Relaxed surfaces of Al14Te9P8 (P21)

Miller indices refer to the conventional cell with roughly a = 19.9 Å, b = 6.6 Å, c = 16.2 Å, beta = 120.0°. A slab's termination, or an adsorbate's site, needn't be the most stable one. Unless it was free, the lattice is the bulk crystal's, which may come from another functional.

A (100) slab (28 Al, 16 P and 18 Te atoms), relaxed in r2SCAN:
62
Lattice="6.5819 0 0 0 15.9342 0 0 0 29.2237" pbc="T T F"
Te 2.692 5.899 6.926
Te 2.695 10.044 6.893
Al 0.322 6.015 7.697
Al 0.331 9.927 7.682
Te 5.763 3.806 8.122
Te 5.763 12.123 8.133
Al 3.402 7.982 8.315
P 5.853 7.978 8.465
Te 2.491 15.908 10.312
Te 2.596 3.998 10.438
Te 2.599 11.916 10.434
Al 6.532 4.126 10.567
P 2.567 7.98 10.617
Al 6.536 11.789 10.577
Al 0.136 7.978 10.706
Te 5.876 1.851 11.706
Te 5.876 14.068 11.693
P 5.837 6.043 11.781
Al 3.422 6.091 11.791
Al 3.429 9.853 11.822
P 5.846 9.894 11.828
Al 3.221 1.871 11.855
Al 3.224 14.021 11.876
Al 0.131 5.98 13.993
P 2.566 5.99 14.011
P 2.578 9.966 14.047
P 2.561 1.946 14.129
Al 0.143 9.96 14.054
Al 0.152 1.982 14.193
Al 0.148 13.921 14.169
P 2.563 13.941 14.153
Al 3.443 3.98 15.03
P 5.852 4.016 15.095
Al 3.439 7.975 15.054
P 5.854 7.956 15.071
Al 3.434 11.936 15.17
P 5.869 11.931 15.177
Al 3.422 15.916 15.231
P 5.857 15.907 15.213
Al 6.515 7.875 17.348
Al 6.512 4.091 17.369
Al 0.138 12.043 17.402
P 2.555 12.002 17.396
Al 0.131 15.805 17.433
P 2.546 15.853 17.443
Te 2.585 4.111 17.518
Te 2.585 7.828 17.531
Al 3.427 13.919 18.518
Al 3.245 10.107 18.647
P 5.858 13.917 18.607
Al 3.241 1.836 18.657
Te 5.887 1.964 18.785
Te 5.89 9.98 18.79
Te 5.782 5.989 18.912
P 2.562 13.919 20.759
Al 0.111 13.914 20.909
Te 2.472 2.156 21.102
Te 2.472 9.774 21.09
Al 3.622 11.969 21.542
Al 3.613 15.881 21.527
Te 5.982 0.063 22.298
Te 5.986 11.852 22.331

A (10-1) slab (28 Al, 16 P and 18 Te atoms), relaxed in r2SCAN:
62
Lattice="6.5819 0 0 0 18.3977 0 0 0 29.0854" pbc="T T F"
Te 2.522 7.143 6.328
Al 0.257 6.965 7.517
P 5.846 8.977 7.966
Te 5.866 4.715 8.206
Al 3.66 8.304 8.259
Te 2.625 12.442 8.922
Al 0.278 12.677 9.803
Te 5.789 14.957 9.785
Al 0.084 8.922 10.163
P 2.531 8.801 10.27
Te 2.615 4.935 10.548
Al 6.548 5.168 10.66
Al 3.392 10.934 10.895
P 5.828 10.969 11.026
Te 2.506 0.872 11.201
P 5.85 7.207 11.632
Al 3.442 7.156 11.698
Te 5.897 3.048 12.115
Te 2.608 15.253 12.072
Al 3.245 3.068 12.301
Al 6.547 15.145 12.258
Te 5.893 17.64 12.842
Al 3.248 17.643 13.039
P 2.555 11.354 13.124
Al 0.123 11.361 13.189
Al 0.144 7.506 13.824
Al 3.456 13.461 13.809
P 5.846 13.5 13.833
P 2.572 7.48 13.875
P 2.562 3.616 14.506
Al 3.439 9.606 14.526
Al 0.148 3.628 14.56
P 5.853 9.618 14.579
P 5.863 5.754 15.211
Al 3.435 5.728 15.261
P 2.555 18.132 15.253
Al 0.165 18.17 15.276
Al 3.414 1.873 15.896
P 5.846 1.88 15.961
Al 6.539 13.989 16.046
Te 2.602 13.991 16.244
Al 6.536 10.166 16.785
Al 3.256 16.487 16.827
Te 2.606 10.185 16.97
Te 5.899 16.378 17.014
Al 0.151 6.078 17.388
P 2.559 6.027 17.453
Te 5.797 12.362 17.885
P 2.537 2.265 18.059
Al 0.101 2.3 18.191
Al 3.257 8.066 18.425
Te 5.906 8.299 18.537
P 5.822 4.433 18.815
Al 3.374 4.312 18.922
Al 3.569 0.557 19.283
Te 2.498 16.674 19.3
Te 5.916 0.792 20.163
Al 0.369 4.93 20.826
Te 2.575 8.519 20.879
P 2.555 4.257 21.12
Al 3.548 6.269 21.569
Te 5.813 6.091 22.757

A (001) slab (28 Al, 16 P and 18 Te atoms), relaxed in r2SCAN:
62
Lattice="6.5819 0 0 0 20.0592 0 0 0 25.8337" pbc="T T F"
Te 5.959 6.111 6.824
Te 5.959 13.903 6.801
P 5.925 10.02 7.232
Al 3.613 6.14 7.673
Al 3.621 13.881 7.675
Al 3.757 10.019 7.873
Te 2.463 3.937 8.094
Te 2.467 16.084 8.088
Al 0.06 8.112 8.346
P 2.537 8.093 8.43
Al 0.069 11.926 8.353
P 2.545 11.939 8.465
Te 5.773 19.989 10.299
Te 5.886 4.003 10.397
Te 5.883 15.917 10.415
Al 3.247 4.172 10.549
Al 3.235 15.805 10.539
P 5.839 8.024 10.632
P 5.852 11.995 10.64
Al 3.407 8.046 10.677
Al 3.423 11.961 10.716
Te 2.585 1.849 11.61
Al 0.117 10.015 11.646
Al 0.148 6.109 11.732
P 2.539 6.097 11.748
P 2.534 9.995 11.742
Te 2.574 18.081 11.685
Al 6.523 1.856 11.814
Al 0.139 13.862 11.842
P 2.549 13.907 11.791
Al 6.502 18.064 11.819
Al 3.233 6.065 14.02
Al 3.211 9.917 14.014
Al 3.43 14.119 13.992
P 5.84 14.074 14.043
Al 3.439 1.813 14.102
P 5.83 1.824 14.086
Te 5.865 9.9 14.149
P 5.825 17.986 14.091
Te 5.876 6.073 14.223
Al 3.407 17.966 14.187
Al 0.132 16.02 15.118
P 2.561 15.986 15.194
Al 0.116 19.935 15.157
P 2.548 19.957 15.202
Al 6.538 3.75 15.285
Al 6.526 12.176 15.295
Te 2.595 3.918 15.437
Te 2.592 12.064 15.419
Te 2.482 7.991 15.535
P 5.836 16.041 17.369
P 5.828 19.888 17.404
Al 3.36 16.055 17.481
Al 3.351 19.869 17.488
Te 5.754 3.984 17.739
Te 5.758 11.896 17.746
Al 0.466 17.961 17.961
Al 0.322 1.781 18.161
Al 0.331 14.1 18.159
P 2.634 17.96 18.602
Te 2.668 1.811 19.01
Te 2.668 14.078 19.033

A (101) slab (56 Al, 32 P and 36 Te atoms), relaxed in r2SCAN with the first 76 atoms held:
124
Lattice="6.5819 0 0 0 31.21 0 0 0 33.6463" pbc="T T F"
P 2.589 28.238 11.4
Al 0.18 28.237 11.477
P 5.862 1.758 11.735
Al 3.452 1.763 11.786
Al 0.144 3.975 11.881
P 2.579 3.982 11.875
Te 5.813 8.863 12.142
Te 2.522 17.59 12.619
Al 3.435 22.478 12.88
P 5.87 22.471 12.885
Al 0.161 24.69 12.974
P 2.571 24.695 13.025
Al 3.471 29.426 13.283
P 5.88 29.424 13.36
Al 0.156 0.463 13.536
P 2.591 0.451 13.568
Al 3.458 4.873 13.917
P 5.87 4.909 13.906
Al 6.549 7.181 13.923
Te 2.616 7.347 13.909
Te 5.92 18.743 14.616
Al 3.281 18.965 14.638
Al 0.194 21.227 14.736
P 2.582 21.232 14.741
Al 3.256 25.613 15.101
Te 5.904 25.669 15.253
Al 6.548 28.225 15.293
Te 2.617 28.148 15.414
Al 3.466 1.512 15.542
P 5.881 1.493 15.539
Al 0.168 3.725 15.798
P 2.604 3.725 15.819
Te 2.518 10.751 16.016
Te 5.909 8.453 16.131
Al 3.262 8.319 16.267
Te 5.815 15.086 16.318
Te 2.629 17.38 16.665
Al 3.279 22.206 16.793
Al 6.57 17.473 16.853
Te 5.92 22.299 16.981
Te 2.524 24.594 17.329
Al 6.553 0.15 17.379
Te 2.618 0.016 17.515
Te 5.809 28.928 17.63
Al 3.459 4.744 17.848
P 5.895 4.744 17.827
Al 0.175 6.958 18.104
P 2.59 6.977 18.107
Te 5.908 11.531 18.232
Al 3.257 11.454 18.353
Te 2.613 14.01 18.393
Al 6.547 14.067 18.545
P 5.873 18.448 18.905
Al 3.485 18.453 18.911
Al 6.572 20.715 19.008
Te 2.629 20.937 19.031
Te 5.907 1.122 19.737
Al 3.258 1.289 19.724
Al 0.167 3.596 19.729
P 2.579 3.561 19.741
Al 3.447 8.006 20.11
P 5.882 8.018 20.078
P 2.589 10.255 20.286
Al 0.18 10.253 20.363
P 5.862 14.985 20.621
Al 3.452 14.989 20.672
Al 0.144 17.201 20.767
P 2.579 17.209 20.761
Te 5.813 22.09 21.028
Te 2.522 30.816 21.505
Al 3.435 4.495 21.766
P 5.87 4.487 21.771
Al 0.161 6.707 21.86
P 2.571 6.711 21.911
Al 3.471 11.442 22.169
P 5.88 11.441 22.246
Te 5.997 26.067 6.924
Te 2.503 28.576 7.129
Te 5.777 1.932 7.464
Te 2.707 4.322 7.652
Al 3.655 26.409 7.713
Al 0.331 4.007 8.334
P 5.96 22.739 8.979
Al 0.105 24.947 9.173
P 2.583 24.994 9.264
Te 5.913 29.481 9.299
Te 2.611 0.76 9.485
Al 3.258 29.417 9.453
Al 3.787 22.992 9.555
Al 6.541 0.804 9.663
Te 2.715 7.789 9.926
P 5.86 5.237 10.046
Al 3.405 5.279 9.969
Te 5.976 19.025 10.436
Al 0.345 7.287 10.516
Al 0.083 21.507 10.82
P 2.562 21.478 10.88
Al 3.622 19.382 11.198
P 5.895 26.03 11.196
Al 3.469 26.021 11.266
Al 0.178 13.658 22.38
Al 0.331 20.298 22.449
P 2.604 13.649 22.451
Al 3.374 18.172 22.826
P 5.853 18.202 22.766
Al 3.636 1.183 23.13
Te 2.685 20.655 23.211
P 2.569 3.232 23.6
Te 6.006 0.68 23.721
Al 0.114 3.19 23.677
Al 3.25 7.665 23.984
Al 0.496 16.688 24.092
Te 5.902 7.709 24.161
Al 6.549 10.262 24.193
Te 2.622 10.198 24.347
P 5.874 14.685 24.382
Al 3.396 14.732 24.473
P 2.67 16.941 24.668
Al 3.622 4.462 25.312
Al 0.364 13.27 25.933
Te 5.998 4.148 25.994
Te 2.486 6.537 26.182
Te 5.794 11.103 26.517
Te 2.706 13.612 26.722
